Relaxed structures: Fd-3m Ge(100) on Fm-3m LaN(100)

4 cells of Ge(100) on 5 of LaN(100), with [01-1] along [01-3]; the film is strained by +4.5% and +4.5% in the plane and −4.1% along its normal. The learned potential PET-MAD placed the film on the substrate, for up to three pairs of terminations. DFT then relaxed up to 6 Å on each side of the interface, with the rest of the substrate held and the rest of the film rigid, and the same atoms of each slab alone.

The interface (Ge64H8La45N45), relaxed in r2SCAN+rVV10:
162
Lattice="3.7406 7.4812 0 -7.4812 3.7406 0 0 0 57.6" pbc="T T F"
La -7.479 3.743 6.721
La -3.738 3.743 6.721
La 0.002 3.743 6.721
La -3.738 7.483 6.721
La 0.002 7.484 6.721
N -1.877 1.858 6.814
N -5.617 5.598 6.814
N -1.877 5.598 6.814
N 1.864 5.598 6.814
N -1.877 9.339 6.814
N -0.004 0.003 9.166
La -1.868 1.871 9.248
N -3.744 3.743 9.166
N -0.004 3.743 9.166
La -5.608 5.611 9.248
La -1.868 5.611 9.248
La 1.873 5.611 9.248
N -3.744 7.484 9.166
N -0.004 7.484 9.166
La -1.868 9.352 9.248
La 0 0 11.842
N -1.87 1.87 11.842
La -3.741 3.741 11.842
La 0 3.741 11.842
N -5.611 5.611 11.842
N -1.87 5.611 11.842
N 1.87 5.611 11.842
La -3.741 7.481 11.842
La 0 7.481 11.842
N -1.87 9.351 11.842
N 0 0 14.487
La -1.87 1.87 14.487
N -3.741 3.741 14.487
N 0 3.741 14.487
La -5.611 5.611 14.487
La -1.87 5.611 14.487
La 1.87 5.611 14.487
N -3.741 7.481 14.487
N 0 7.481 14.487
La -1.87 9.351 14.487
La 0 0 17.132
N -1.87 1.87 17.132
La -3.741 3.741 17.132
La 0 3.741 17.132
N -5.611 5.611 17.132
N -1.87 5.611 17.132
N 1.87 5.611 17.132
La -3.741 7.481 17.132
La 0 7.481 17.132
N -1.87 9.351 17.132
N 0 0 19.777
La -1.87 1.87 19.777
N -3.741 3.741 19.777
N 0 3.741 19.777
La -5.611 5.611 19.777
La -1.87 5.611 19.777
La 1.87 5.611 19.777
N -3.741 7.481 19.777
N 0 7.481 19.777
La -1.87 9.351 19.777
La 0 0 22.422
N -1.87 1.87 22.422
La -3.741 3.741 22.422
La 0 3.741 22.422
N -5.611 5.611 22.422
N -1.87 5.611 22.422
N 1.87 5.611 22.422
La -3.741 7.481 22.422
La 0 7.481 22.422
N -1.87 9.351 22.422
La -1.843 1.835 25.036
La 1.853 5.588 25.011
N -7.42 3.806 25.128
La -5.623 5.561 25.12
La -1.9 5.575 25.054
N -3.688 7.486 25.115
N -0.043 7.496 25.119
La -1.886 9.377 25.059
N -3.753 3.745 25.203
N 0.058 3.776 25.197
N -1.668 2.022 27.394
N 1.895 5.77 27.424
La 0.004 7.272 27.582
La -3.773 7.623 27.566
N -2.054 9.506 27.641
La -3.634 3.512 27.704
La 0.006 3.684 27.721
N -1.861 5.509 27.65
N -5.499 5.754 27.786
La 3.55 7.543 27.797
Ge -2.182 5.6 29.536
Ge -2.043 9.298 29.547
Ge -4.956 5.828 29.632
Ge 0.31 8.754 30.108
Ge -4.193 8.212 30.778
Ge -6.271 4.247 30.96
Ge -2.313 3.163 31.118
Ge -0.483 6.665 31.171
Ge 1.435 5.535 32.328
Ge -0.5 1.886 32.372
Ge -4.324 3.739 32.489
Ge -2.475 7.432 32.478
Ge 0.433 3.727 33.781
Ge 2.257 7.484 33.751
Ge -1.499 9.318 33.825
Ge -3.4 5.59 33.856
Ge -1.487 4.669 35.184
Ge -5.227 6.539 35.184
Ge 0.384 8.409 35.184
Ge -3.357 10.28 35.184
Ge -2.422 2.798 36.541
Ge -6.162 4.669 36.541
Ge -0.552 6.539 36.541
Ge -4.292 8.409 36.541
Ge -0.552 1.863 37.897
Ge -4.292 3.733 37.897
Ge 1.319 5.604 37.897
Ge -2.422 7.474 37.897
Ge 0.384 3.733 39.254
Ge -3.357 5.604 39.254
Ge 2.254 7.474 39.254
Ge -1.487 9.344 39.254
Ge -1.487 4.669 40.611
Ge -5.227 6.539 40.611
Ge 0.384 8.409 40.611
Ge -3.357 10.28 40.611
Ge -2.422 2.798 41.968
Ge -6.162 4.669 41.968
Ge -0.552 6.539 41.968
Ge -4.292 8.409 41.968
Ge -0.552 1.863 43.324
Ge -4.292 3.733 43.324
Ge 1.319 5.604 43.324
Ge -2.422 7.474 43.324
Ge 0.384 3.733 44.681
Ge -3.357 5.604 44.681
Ge 2.254 7.474 44.681
Ge -1.487 9.344 44.681
Ge -1.486 4.67 46.043
Ge -5.226 6.54 46.043
Ge 0.385 8.41 46.043
Ge -3.356 10.28 46.043
Ge -2.418 2.799 47.41
Ge -6.159 4.67 47.41
Ge -0.548 6.54 47.41
Ge -4.288 8.41 47.41
Ge -0.546 1.868 48.766
Ge -4.286 3.738 48.766
Ge 1.325 5.609 48.766
Ge -2.416 7.479 48.766
Ge 0.386 3.74 50.087
Ge -3.354 5.61 50.087
Ge 2.257 7.48 50.087
Ge -1.484 9.35 50.087
H 1.459 3.195 51.023
H -0.695 4.289 51.01
H -2.282 5.066 51.023
H -4.436 6.159 51.01
H 3.329 6.936 51.023
H 1.175 8.029 51.01
H -0.411 8.806 51.023
H -2.566 9.899 51.01

The strained slab of Fd-3m Ge(100) alone (Ge64H8), relaxed in r2SCAN+rVV10:
72
Lattice="3.7406 7.4812 0 -7.4812 3.7406 0 0 0 34.56" pbc="T T F"
Ge -2.137 4.974 6.462
Ge -2.686 9.924 6.461
Ge -4.31 6.06 7.243
Ge -0.513 8.838 7.242
Ge -2.453 2.924 7.997
Ge -6.111 4.492 7.997
Ge -0.686 6.457 7.997
Ge -4.136 8.441 7.997
Ge -0.542 1.837 9.301
Ge 1.329 5.577 9.301
Ge -4.283 3.706 9.561
Ge -2.412 7.447 9.561
Ge 0.399 3.704 10.741
Ge 2.259 7.45 10.741
Ge -3.328 5.567 10.906
Ge -1.495 9.326 10.906
Ge -1.477 4.64 12.208
Ge -5.218 6.511 12.208
Ge 0.393 8.381 12.208
Ge -3.348 10.251 12.208
Ge -2.412 2.77 13.565
Ge -6.153 4.64 13.565
Ge -0.542 6.511 13.565
Ge -4.283 8.381 13.565
Ge -0.542 1.835 14.921
Ge -4.283 3.705 14.921
Ge 1.328 5.575 14.921
Ge -2.412 7.446 14.921
Ge 0.393 3.705 16.278
Ge -3.348 5.575 16.278
Ge 2.263 7.446 16.278
Ge -1.477 9.316 16.278
Ge -1.477 4.64 17.635
Ge -5.218 6.511 17.635
Ge 0.393 8.381 17.635
Ge -3.348 10.251 17.635
Ge -2.412 2.77 18.992
Ge -6.153 4.64 18.992
Ge -0.542 6.511 18.992
Ge -4.283 8.381 18.992
Ge -0.542 1.835 20.348
Ge -4.283 3.705 20.348
Ge 1.328 5.575 20.348
Ge -2.412 7.446 20.348
Ge 0.393 3.705 21.705
Ge -3.348 5.575 21.705
Ge 2.263 7.446 21.705
Ge -1.477 9.316 21.705
Ge -1.476 4.641 23.067
Ge -5.217 6.511 23.067
Ge 0.394 8.382 23.067
Ge -3.346 10.252 23.067
Ge -2.409 2.771 24.435
Ge -6.149 4.641 24.435
Ge -0.538 6.511 24.435
Ge -4.279 8.382 24.435
Ge -0.536 1.84 25.79
Ge -4.277 3.71 25.79
Ge 1.334 5.58 25.79
Ge -2.407 7.451 25.79
Ge 0.396 3.711 27.111
Ge -3.345 5.582 27.111
Ge 2.266 7.452 27.111
Ge -1.474 9.322 27.111
H 1.469 3.167 28.047
H -0.686 4.26 28.035
H -2.272 5.037 28.047
H -4.426 6.131 28.035
H 3.339 6.908 28.047
H 1.184 8.001 28.035
H -0.402 8.778 28.047
H -2.556 9.871 28.035
